Relaxed structures: SrAl2Ge2O8

In SrAl2Ge2O8, every Sr atom was replaced by Ca or Ba. Each began in the structure of SrAl2Ge2O8, and the atoms and the lattice relaxed within its symmetry.

SrAl2Ge2O8 (P-3), relaxed in PBEsol (our DFT code):
{"group": "P-3", "cell": {"a": 5.311, "c": 7.773}, "sites": [["Al", "2d", "1/3", "2/3", 0.2812], ["Ge", "2d", "1/3", "2/3", 0.7202], ["O", "2d", "1/3", "2/3", 0.5007], ["O", "6g", 0.0003, 0.6114, 0.8051], ["Sr", "1a", 0, 0, 0]]}

SrAl2Ge2O8 (P-3), relaxed in PBEsol+D3 (SIESTA):
{"group": "P-3", "cell": {"a": 5.303, "c": 7.762}, "sites": [["Al", "2d", "1/3", "2/3", 0.2796], ["Ge", "2d", "1/3", "2/3", 0.7211], ["O", "2d", "1/3", "2/3", 0.5002], ["O", "6g", 0.0005, 0.3867, 0.1919], ["Sr", "1a", 0, 0, 0]]}

CaAl2Ge2O8 (P-3), relaxed in PBEsol (our DFT code):
{"group": "P-3", "cell": {"a": 5.235, "c": 7.504}, "sites": [["Al", "2d", "1/3", "2/3", 0.2733], ["Ca", "1a", 0, 0, 0], ["Ge", "2d", "1/3", "2/3", 0.7277], ["O", "2d", "1/3", "2/3", 0.5005], ["O", "6g", 0.0005, 0.6284, 0.8135]]}

CaAl2Ge2O8 (P-3), relaxed in PBEsol+D3 (SIESTA):
{"group": "P-3", "cell": {"a": 5.228, "c": 7.463}, "sites": [["Al", "2d", "1/3", "2/3", 0.2706], ["Ca", "1a", 0, 0, 0], ["Ge", "2d", "1/3", "2/3", 0.7295], ["O", "2d", "1/3", "2/3", 0.4999], ["O", "6g", 0.0004, 0.3695, 0.1826]]}

BaAl2Ge2O8 (P-3), relaxed in PBEsol (our DFT code):
{"group": "P-3", "cell": {"a": 5.396, "c": 8.032}, "sites": [["Al", "2d", "1/3", "2/3", 0.2883], ["Ba", "1a", 0, 0, 0], ["Ge", "2d", "1/3", "2/3", 0.7134], ["O", "2d", "1/3", "2/3", 0.5009], ["O", "6g", 0.0001, 0.5906, 0.7975]]}

BaAl2Ge2O8 (P-3), relaxed in PBEsol+D3 (SIESTA):
{"group": "P-3", "cell": {"a": 5.39, "c": 8.021}, "sites": [["Al", "2d", "1/3", "2/3", 0.2868], ["Ba", "1a", 0, 0, 0], ["Ge", "2d", "1/3", "2/3", 0.7144], ["O", "2d", "1/3", "2/3", 0.5004], ["O", "6g", 0.0007, 0.4081, 0.199]]}

CaAl2Ge2O8 (P-3), held on the lattice of SrAl2Ge2O8, relaxed in r2SCAN (our DFT code):
{"group": "P-3", "cell": {"a": 5.314, "c": 7.766}, "sites": [["Al", "2d", "1/3", "2/3", 0.2802], ["Ca", "1a", 0, 0, 0], ["Ge", "2d", "1/3", "2/3", 0.7214], ["O", "2d", "1/3", "2/3", 0.5012], ["O", "6g", 0.0011, 0.6191, 0.8049]]}

CaAl2Ge2O8 (P-3), held on the lattice of SrAl2Ge2O8, relaxed in PBEsol (our DFT code):
{"group": "P-3", "cell": {"a": 5.311, "c": 7.773}, "sites": [["Al", "2d", "1/3", "2/3", 0.2798], ["Ca", "1a", 0, 0, 0], ["Ge", "2d", "1/3", "2/3", 0.7222], ["O", "2d", "1/3", "2/3", 0.5013], ["O", "6g", 0.0007, 0.622, 0.8064]]}

CaAl2Ge2O8 (P-3), held on the lattice of SrAl2Ge2O8, relaxed in PBEsol+D3 (SIESTA):
{"group": "P-3", "cell": {"a": 5.303, "c": 7.761}, "sites": [["Al", "2d", "1/3", "2/3", 0.278], ["Ca", "1a", 0, 0, 0], ["Ge", "2d", "1/3", "2/3", 0.7234], ["O", "2d", "1/3", "2/3", 0.5009], ["O", "6g", 0.0003, 0.3751, 0.1904]]}
